Relaxed point defects in Al3Nb2Fe3 (R-3m)

Each is one defect in a periodic cell, named by the atoms that it adds and removes. Nearby atoms may have rearranged, and its site needn't be the most stable one. Unless it was free, the lattice is the bulk crystal's, which may come from another functional.

One Nb vacancy (Al18Fe18Nb11), relaxed in r2SCAN:
47
Lattice="9.8869 0 0 -4.9434 8.5623 0 4.9434 -2.8541 8.1295" pbc="T T T"
Fe 7.416 4.233 0.017
Fe 2.426 4.339 0.031
Al -4.878 8.539 0.03
Fe 5.078 -0.018 0.06
Al 0.009 5.667 0.272
Al 7.409 1.422 0.544
Nb 4.924 5.701 0.524
Nb 2.556 1.411 0.553
Fe 5.077 1.411 2.043
Fe 6.141 3.513 1.992
Fe 3.741 3.621 2.003
Al 2.423 5.82 2.042
Fe 1.258 -0.677 2.101
Al 3.822 -0.697 2.071
Fe 8.552 -0.597 2.072
Fe 9.874 1.374 2.092
Al 1.301 3.453 2.058
Al 8.586 3.458 2.073
Al 7.276 5.693 2.053
Nb 4.875 5.761 3.539
Nb 2.489 1.404 3.556
Nb 7.398 1.353 3.597
Al -0.032 5.669 3.836
Fe 2.522 -1.433 4.081
Fe 7.387 -1.368 4.081
Fe 9.875 2.818 4.086
Al 4.919 2.877 4.071
Al 9.909 -0.007 4.352
Nb 4.975 -0.011 4.62
Nb 2.439 4.309 4.571
Nb 7.415 4.26 4.57
Al 6.223 6.304 6.036
Al 2.609 0.014 6.078
Al 1.297 2.243 6.123
Fe 6.133 2.154 6.132
Al 8.578 2.251 6.127
Fe -0.001 4.319 6.084
Al 3.661 6.326 6.137
Fe -1.213 6.398 6.123
Fe 1.214 6.387 6.081
Al 7.296 -0.007 6.182
Fe 3.738 2.174 6.152
Fe 4.923 4.244 6.156
Nb 7.406 4.309 7.638
Nb 4.926 -0.003 7.681
Nb 2.532 4.258 7.668
Al 9.853 0.03 7.876

One Fe vacancy (Al18Fe17Nb12, net moment 2 μB), relaxed in r2SCAN:
47
Lattice="9.8869 0 0 -4.9434 8.5623 0 4.9434 -2.8541 8.1295" pbc="T T T"
Al 0 0 0
Fe -2.472 4.281 0
Fe 2.472 4.281 0
Al 0 5.634 0.311
Nb 2.458 1.476 0.502
Nb 7.429 1.476 0.502
Nb 4.943 5.718 0.48
Fe 4.943 1.481 1.927
Al 3.651 -0.605 1.953
Al 6.235 -0.605 1.953
Al 1.298 3.473 2.048
Fe 3.754 3.548 1.991
Fe 6.133 3.548 1.991
Al 8.588 3.473 2.048
Al 2.603 5.712 2.043
Al 7.284 5.712 2.043
Fe 8.692 -0.69 2.078
Fe 11.081 -0.69 2.078
Fe 9.887 1.391 2.064
Nb 2.466 1.41 3.564
Nb 7.421 1.41 3.564
Nb 4.943 5.735 3.634
Al 0 5.685 3.783
Fe 2.472 -1.427 4.065
Fe 7.415 -1.427 4.065
Fe 0 2.854 4.065
Al 4.943 2.854 4.065
Al 9.887 0.023 4.347
Nb 4.943 -0.026 4.496
Nb 2.466 4.299 4.566
Nb 7.421 4.299 4.566
Al 2.603 -0.004 6.087
Al 7.284 -0.004 6.087
Al 1.298 2.235 6.081
Fe 3.754 2.16 6.138
Fe 6.133 2.16 6.138
Al 8.588 2.235 6.081
Fe 0 4.317 6.066
Fe -1.194 6.398 6.051
Fe 1.194 6.398 6.051
Fe 4.943 4.227 6.202
Al 3.651 6.314 6.176
Al 6.235 6.314 6.176
Nb 4.943 -0.01 7.65
Nb 2.458 4.232 7.628
Nb 7.429 4.232 7.628
Al 9.887 0.074 7.818

One Al vacancy (Al17Fe18Nb12), relaxed in r2SCAN:
47
Lattice="9.8869 0 0 -4.9434 8.5623 0 4.9434 -2.8541 8.1295" pbc="T T T"
Al 4.954 8.531 0.003
Al 0.018 5.724 0.265
Nb 2.469 1.432 0.475
Nb 7.419 1.451 0.534
Nb 4.956 5.667 0.478
Al 3.652 -0.62 1.979
Al 6.247 -0.601 2.027
Fe 4.938 1.472 2.005
Al 1.304 3.455 2.038
Fe 3.748 3.544 1.989
Fe 6.151 3.548 1.988
Al 2.608 5.708 2.033
Al 7.293 5.708 2.032
Fe 8.691 -0.689 2.075
Fe 11.094 -0.694 2.077
Fe 9.882 1.383 2.06
Al 8.595 3.474 2.086
Nb 2.475 1.403 3.531
Nb 7.413 1.422 3.59
Nb 4.956 5.751 3.587
Al 0.018 5.693 3.8
Fe 2.511 -1.354 4.094
Fe 0.029 2.818 4.082
Al 4.954 2.886 4.062
Fe 2.451 7.13 4.067
Al 9.845 0.012 4.331
Nb 4.897 -0.013 4.538
Nb 2.469 4.262 4.572
Nb 7.44 4.348 4.591
Al 11.212 -2.063 6.12
Fe 3.781 -2.023 6.088
Al 7.27 0 6.097
Fe 3.781 2.024 6.106
Al 1.325 2.064 6.074
Fe 6.134 2.168 6.132
Al 8.588 2.247 6.096
Fe 0.049 4.286 6.063
Fe 4.993 4.277 6.131
Al 3.644 6.316 6.098
Fe 1.191 6.395 6.063
Nb 2.497 4.215 7.604
Nb 7.412 4.3 7.623
Nb 4.897 0.014 7.657
Al 9.845 -0.011 7.863
Fe 9.916 -2.817 8.113
Fe 2.511 1.354 8.101
Fe 7.395 1.432 8.127
